Relaxed structures: amorphous Ta76Zn24 oxide

A learned potential made each cell by melting and quenching, and DFT then relaxed it at 0 K.

A cell of the glass, with its volume free (O68Ta24Zn8), relaxed in r2SCAN+rVV10:
100
Lattice="10.877 0 0 0 10.877 0 0 0 10.877" pbc="T T T"
Ta 8.71 3.903 0.151
Ta 3.171 5.109 0.383
O 8.798 5.859 0.426
Ta 7.755 7.767 0.367
Ta 5.008 10.242 0.355
O 6.813 3.72 0.64
O 3.375 9.071 0.605
O 6.653 9.409 0.607
O 2.439 3.484 1.178
Ta 1.738 8.485 1.177
O 0.405 9.896 1.207
O 9.86 3.437 1.429
O 6.45 6.853 1.424
Ta 2.868 1.715 1.62
O 2.498 6.675 1.598
O 8.848 8.232 1.809
O 4.112 0.202 1.918
O 4.478 5.272 1.886
O 0.138 7.009 2.183
Zn 5.796 3.852 2.415
O 9.48 0.703 2.559
O 1.417 1.134 2.565
O 4.184 2.582 2.943
O 7.34 2.912 3.009
Ta 5.359 6.739 3.004
Ta 0.079 10.524 2.979
Zn 10.308 4.066 3.148
O 4.982 8.647 3.103
O 1.829 9.037 3.096
O 6.738 0.23 3.358
Ta 1.592 6.382 3.431
Ta 9.466 7.347 3.445
O 1.234 4.621 3.529
Zn 3.574 9.895 3.536
Ta 8.067 1.435 3.672
O 9.047 5.514 3.733
O 6.28 5.268 3.841
O 7.372 7.574 3.779
O 3.416 6.624 4.048
O 9.816 9.269 3.969
Zn 6.594 9.359 4.035
O 9.783 2.655 4.381
O 0.327 7.136 4.61
O 3.262 0.564 4.697
Ta 3.839 2.468 4.82
O 0.449 0.225 4.856
O 3.88 4.33 5.149
O 5.445 7.066 5.187
Ta 7.278 6.275 5.376
O 7.879 1.656 5.637
O 8.944 7.244 5.604
O 5.375 2.021 5.773
O 2.14 2.422 5.834
O 7.41 9.954 5.756
Zn 9.155 9.261 5.901
Ta 9.198 3.388 5.998
O 7.569 4.384 6.04
Ta 3.834 6.129 6.002
Ta 1.783 0.423 6.122
O 2.516 9.531 6.218
O 10.559 4.607 6.318
O 2.02 5.982 6.374
Zn 10.816 6.649 6.449
Ta 6.65 0.527 6.799
Zn 1.522 4.086 6.822
Zn 5.957 3.592 6.944
O 5.123 10.299 6.906
O 10.552 8.943 7.088
O 6.87 6.618 7.179
O 4.73 5.029 7.3
O 4.179 7.549 7.547
O 9.452 2.444 7.559
O 0.539 0.821 7.671
Ta 3.635 9.428 7.842
O 3.003 0.615 7.861
O 7.95 0.225 8.116
O 6.102 2.089 8.19
O 0.058 6.711 8.376
O 2.063 3.316 8.498
Ta 5.669 6.252 8.705
O 1.912 9.259 8.793
Ta 0.048 8.796 8.895
Ta 9.496 1.173 8.973
Ta 1.795 1.626 9.066
O 6.548 4.622 9.123
O 4.647 9.82 9.438
O 9.832 4.427 9.541
O 6.623 7.515 9.648
O 10.021 10.297 9.554
O 4.141 6.091 9.946
O 9.328 7.818 9.929
O 0.108 1.838 9.988
O 8.24 2.199 10.043
Ta 5.948 2.817 10
Ta 10.542 6.112 10.122
O 4.307 3.559 10.374
O 0.841 7.781 10.527
O 1.348 5.324 10.603
O 2.73 1.082 10.683
O 5.634 1.125 10.824

A cell of the glass, with its volume free (O68Ta24Zn8), relaxed in r2SCAN+rVV10:
100
Lattice="10.8575 0 0 0 10.8575 0 0 0 10.8575" pbc="T T T"
O 3.443 2.966 0.129
O 4.385 5.131 0.058
O 9.191 7.621 0.115
O 6.858 9.33 0.086
Ta 3.797 6.994 0.209
O 6.028 2.898 0.432
O 1.934 6.72 0.477
O 4.478 0.554 0.734
Ta 6.243 0.14 0.824
Ta 1.771 2.039 0.758
Ta 7.914 6.104 0.906
O 3.382 8.964 0.919
O 0.508 8.883 1.194
O 0.314 3.211 1.319
O 9.481 5.129 1.272
Ta 4.7 3.614 1.614
O 5.002 7.312 1.611
O 6.501 5.023 1.665
O 7.456 1.163 1.873
O 1.134 0.643 2.097
O 2.973 2.414 2.421
O 5.908 9.804 2.44
O 7.523 7.146 2.492
O 9.179 9.856 2.613
Ta 4.13 8.971 2.712
O 4.263 5.058 2.816
Ta 0.091 9.787 2.82
O 5.612 2.71 3.005
Zn 10.504 3.911 3.004
Ta 5.769 6.231 3.212
Zn 7.546 9.005 3.184
O 2.698 7.767 3.251
Ta 7.363 2.072 3.529
O 8.514 3.768 3.45
O 0.734 5.39 3.494
O 3.281 10.475 3.522
Ta 2.226 1.222 3.829
O 9.125 1.308 3.949
O 0.189 8.264 3.935
O 5.157 7.828 4.01
O 0.741 2.535 4.229
Ta 1.659 6.663 4.372
O 0.654 0.075 4.514
O 6.7 0.534 4.522
O 6.664 5.475 4.639
Ta 8.387 4.692 5.228
O 3.1 5.649 5.178
O 9.324 6.227 5.237
O 7.891 8.972 5.157
O 3.163 1.839 5.339
O 6.975 2.983 5.313
Ta 10.283 1.568 5.354
Zn 9.692 8.083 5.506
Zn 3.021 3.754 5.616
O 9.636 3.285 5.794
O 1.113 7.228 6.112
Ta 7.036 10.375 6.056
O 5.256 9.587 6.192
O 8.709 0.471 6.445
O 1.406 3.95 6.697
O 4.564 3.97 6.95
Zn 3.902 6.042 6.932
O 10.523 9.169 6.884
O 2.219 10.341 6.882
O 5.625 1.213 6.984
Ta 6.235 2.965 7.027
O 7.578 4.759 7.038
Zn 3.641 0.792 7.163
O 0.238 1.326 7.244
O 3.356 7.932 7.166
Ta 1.491 8.73 7.277
O 5.742 6.773 7.701
Ta 4.954 8.775 7.891
Zn 9.894 10.731 7.89
O 7.731 2.457 8.13
Ta 0.962 2.896 8.069
O 6.944 9.347 8.088
O 8.505 7.213 8.298
O 2.973 2.42 8.383
Ta 7.227 5.913 8.536
O 10.194 3.702 8.603
O 3.041 5.37 8.667
O 4.194 10.268 8.725
O 5.892 3.923 8.953
Ta 3.928 3.913 9.229
O 1.184 8.467 9.183
O 9.415 9.919 9.513
O 4.392 7.836 9.586
Ta 8.064 8.716 9.637
O 6.927 0.835 10.003
Ta 7.421 2.657 9.981
O 1.22 3.333 10.042
O 8.128 4.747 10.022
O 10.794 5.872 9.981
O 1.708 0.726 10.334
O 6.85 6.856 10.261
Zn 3.23 10.404 10.416
Ta 10.275 4.09 10.537
Ta 0.384 7.592 10.645
O 9.106 2.512 10.764

A cell of the glass, with its volume free (O67Ta24Zn7), relaxed in r2SCAN+rVV10:
98
Lattice="10.8822 0 0 0 10.8822 0 0 0 10.8822" pbc="T T T"
O 2.854 0.023 0.224
Ta 1.161 1.278 0.246
O 0.053 2.952 0.268
Zn 8.614 10.462 0.281
O 7.76 1.43 0.561
O 4.13 4.423 0.623
O 4.791 1.736 0.722
O 8.36 4.059 0.73
O 9.498 6.695 0.84
O 2.779 6.834 0.953
O 2.166 2.526 1.239
Ta 4.394 10.557 1.247
O 5.368 8.634 1.392
O 0.984 0.141 1.825
Ta 3.776 3.104 1.907
Ta 8.694 5.455 1.956
O 8.501 10.19 2.211
Zn 3.967 7.439 2.313
O 3.282 9.302 2.382
O 5.938 0.068 2.458
O 10.29 1.975 2.745
O 3.465 0.908 2.764
O 10.187 4.801 2.758
Zn 10.198 10.795 2.809
O 5.468 3.07 2.94
O 7.634 6.697 3.01
O 2.902 4.149 3.279
Ta 2.111 10.489 3.316
O 0.496 9.256 3.388
O 1.613 6.783 3.636
Ta 7.363 10.826 3.578
O 8.028 1.764 3.81
O 7.969 4.145 3.8
O 4.534 6.462 3.841
Ta 9.741 3.192 3.92
Ta 6.5 2.897 4.431
Ta 1.862 5.142 4.53
O 9.813 7.521 4.52
O 7.003 9.146 4.503
O 1.205 0.796 4.66
Ta 7.961 7.57 4.691
O 9.267 10.666 4.714
O 0.455 3.987 4.758
O 5.875 1.008 4.856
Ta 0.786 8.075 4.917
O 2.441 9.301 4.957
O 5.546 4.076 5.508
Ta 4.845 5.864 5.509
O 6.796 6.292 5.609
O 9.807 2.326 5.729
Ta 10.599 0.413 5.882
O 3.176 4.984 5.9
O 1.125 6.538 6.092
Zn 2.751 10.855 6.127
O 0.088 9.378 6.261
O 3.721 1.68 6.495
O 7.046 2.306 6.598
O 4.304 7.318 6.626
O 8.333 7.723 6.704
Ta 5.687 0.787 6.83
O 8.513 4.488 6.911
O 4.369 10.106 7.069
O 7.008 10.474 7.128
O 1.3 0.598 7.269
O 1.364 3.721 7.447
O 9.521 0.677 7.482
Ta 8.756 2.52 7.473
Ta 7.7 6.028 7.528
Zn 8.493 9.482 7.647
Zn 1.549 5.622 7.807
Ta 2.599 2.476 7.892
Ta 4.177 8.519 8.038
O 5.982 5.497 8.121
Zn 0.726 9.821 8.21
O 2.26 8.671 8.391
O 5.298 1.35 8.605
O 6.023 8.353 8.6
O 3.823 3.649 8.699
O 9.926 9.052 8.825
O 9.688 3.389 8.909
O 8.734 6.425 9.035
O 7.873 1.793 9.079
O 3.267 6.168 9.095
O 1.927 1.667 9.445
O 0.634 6.5 9.373
Ta 4.855 4.933 9.739
Ta 10.013 7.565 10.049
O 6.093 3.522 10.085
O 4.027 8.505 10.072
Ta 6.189 1.603 10.275
Ta 2.259 7.513 10.258
O 10.154 0.713 10.61
Ta 9.216 2.602 10.592
O 5.889 6.439 10.622
Ta 6.149 8.309 10.571
O 8.055 8.671 10.619
O 5.808 10.479 10.62
O 0.662 8.489 10.834

A cell of the glass, with its volume free (O68Ta24Zn8), relaxed in r2SCAN+rVV10:
100
Lattice="10.9328 0 0 0 10.9328 0 0 0 10.9328" pbc="T T T"
Ta 1.575 5.189 0.1
O 6.465 1.247 0.22
Ta 4.75 4.673 0.172
O 0.953 9.716 0.181
O 1.45 3.199 0.258
Ta 6.975 6.986 0.347
O 1.943 6.995 0.375
Ta 10.861 2.149 0.562
Ta 10.072 9.629 0.656
O 3.535 8.98 0.829
O 2.9 0.658 0.92
Zn 8.196 4.107 1.265
O 8.148 5.983 1.321
O 5.501 6.038 1.407
O 3.257 4.761 1.486
O 0.271 5.251 1.507
O 10.311 0.551 1.577
O 6.706 8.465 1.623
Ta 6.287 1.546 2.002
Ta 3.066 10.156 2.221
O 7.862 2.533 2.356
O 5.134 3.099 2.375
O 4.919 0.09 2.518
O 9.571 9.006 2.474
O 10.723 2.895 2.555
O 7.292 0.044 2.817
O 1.478 9.042 2.783
Zn 4.693 6.943 2.888
Zn 9.325 1.378 3.119
O 4.274 8.799 3.17
Ta 6.125 9.479 3.178
O 2.541 2.388 3.303
Ta 3.585 3.952 3.347
Ta 0.04 4.681 3.294
O 10.875 6.659 3.741
Ta 10.896 8.47 3.675
O 9.085 4.598 3.841
O 1.849 4.738 3.821
O 6.326 7.661 4.15
O 2.615 10.877 4.06
O 4.227 5.656 4.234
O 9.025 0.651 4.835
Ta 2.746 1.508 5.051
O 4.07 3.095 5.097
O 5.91 10.025 5.077
O 10.651 9.107 5.425
O 10.875 4.533 5.573
O 8.468 6.68 5.587
O 6.819 4.808 5.748
Ta 8.854 4.794 5.719
Zn 3.189 6.399 5.713
Ta 6.585 6.761 5.777
O 6.448 1.587 6.149
O 1.263 1.816 6.125
O 2.205 7.974 6.102
O 8.686 2.993 6.248
Zn 5.646 3.318 6.211
O 3.897 0.778 6.369
Ta 8.386 1.143 6.462
Ta 5.525 10.804 6.714
O 2.42 4.982 6.98
O 4.895 6.386 6.983
Ta 0.753 8.619 7.011
O 0.129 6.711 7.197
Ta 0.592 4.854 7.345
O 6.9 7.811 7.271
O 7.366 10.626 7.432
O 1.276 10.392 7.51
O 9.868 0.725 7.572
O 9.354 5.118 7.745
O 4.853 9.346 7.703
Ta 0.707 1.216 7.992
O 0.12 3.162 8.116
Zn 3.993 4.883 8.09
O 9.529 8.517 8.059
O 5.424 3.608 8.169
O 7.87 2.219 8.642
Ta 5.36 7.725 8.558
O 2.443 1.881 8.74
O 5.156 0.926 8.904
Zn 9.233 3.554 8.941
O 0.945 8.156 8.948
Zn 8.048 9.559 8.871
Ta 9.9 7 9.078
O 3.562 7.597 9.126
Ta 6.25 2.446 9.482
O 0.459 5.468 9.456
O 3.089 10.243 9.526
O 8.203 6.494 9.699
O 6.551 8.508 9.842
O 0.221 1.142 9.917
O 3.253 4.984 9.899
O 5.597 6.133 9.935
Ta 3.493 1.063 10
Ta 2.333 8.594 10.248
O 8.83 10.284 10.454
O 4.381 2.771 10.609
O 6.587 3.895 10.814
O 10.015 7.852 10.813
O 9.474 3.247 10.887

A cell of the glass, with its volume free (O68Ta24Zn8), relaxed in r2SCAN+rVV10:
100
Lattice="11.1151 0 0 0 11.1151 0 0 0 11.1151" pbc="T T T"
O 7.431 0.259 0.045
O 8.412 7.32 0.07
O 0.58 0.749 0.169
Ta 0.991 7.567 0.337
Zn 1.996 1.962 0.598
Ta 4.634 6.774 0.57
Ta 6.434 1.775 0.686
O 5.001 3.144 0.89
O 4.536 8.615 1.338
Ta 0.475 10.478 1.534
O 7.785 2.627 1.579
O 0.562 6.267 1.659
O 6.2 6.412 1.653
Ta 4.318 10.381 1.681
O 2.528 10.732 1.7
Ta 8.039 6.768 1.805
O 3.789 5.464 1.879
O 5.561 0.827 2.144
O 0.95 8.693 2.111
O 2.812 2.406 2.313
O 8.571 5.081 2.307
O 9.799 10.355 2.26
O 9.61 7.756 2.609
Ta 4.187 3.859 2.707
O 0.685 0.844 2.833
O 6.031 4.034 3.238
Zn 9.87 0.995 3.383
Ta 7.898 3.587 3.424
Ta 0.288 7.061 3.419
O 7.406 7.899 3.372
O 9.849 2.842 3.49
O 7.344 10.407 3.521
O 4.615 10.154 3.584
Ta 8.983 9.312 3.852
Ta 2.188 1.371 4.007
Ta 6.022 0.475 4.146
O 7.296 1.873 4.139
O 1.996 7.393 4.119
O 4.593 7.544 4.158
O 3.332 4.275 4.274
O 11.06 5.43 4.253
O 4.156 1.509 4.435
Zn 3.117 9.1 4.505
O 10.662 8.508 4.627
Zn 3.295 6.09 4.667
O 2.098 10.798 4.769
O 9.644 10.857 4.817
O 1.119 2.587 4.921
Ta 6.249 7.626 4.928
O 8.673 4.315 5.017
Ta 10.531 3.731 5.162
O 6.594 5.92 5.455
O 7.898 8.891 5.589
O 5.592 3.219 5.892
O 6.026 11.107 5.973
Zn 0.584 8.992 6.246
Zn 4.639 1.712 6.448
O 2.581 8.531 6.418
Zn 10.046 0.472 6.548
O 10.1 2.397 6.493
O 4.156 6.007 6.498
O 5.557 8.495 6.542
O 0.222 4.714 6.786
Ta 5.818 4.727 6.89
Ta 7 9.733 7.141
O 10.807 7.542 7.164
O 8.345 0.003 7.437
O 0.197 10.397 7.512
O 7.501 4.029 7.574
Ta 3.493 7.44 7.574
O 3.982 0.786 7.903
Zn 0.252 3.05 7.939
O 4.586 3.875 8.165
Ta 11.105 6.125 8.199
O 2.012 6.549 8.244
O 6.141 6.222 8.258
O 7.742 8.537 8.438
O 9.016 6.082 8.499
O 0.798 1.542 8.788
O 4.2 8.784 8.763
O 6.266 10.673 8.764
Ta 8.608 4.15 9.075
O 10.535 4.269 9.209
Ta 4.22 10.641 9.202
Ta 0.533 10.959 9.321
Ta 8.088 0.467 9.385
O 8.698 2.218 9.394
Ta 7.405 6.954 9.444
O 2.368 10.471 9.581
O 9.688 10.774 9.716
O 6.075 2.275 9.937
Ta 4.514 3.508 10.004
O 0.099 6.808 10.02
O 2.875 2.767 10.267
O 7.523 4.969 10.307
O 4.436 5.332 10.438
O 5.878 7.538 10.468
O 0.42 9.399 10.933
O 4.674 0.081 11.008
O 2.772 7.356 11.11
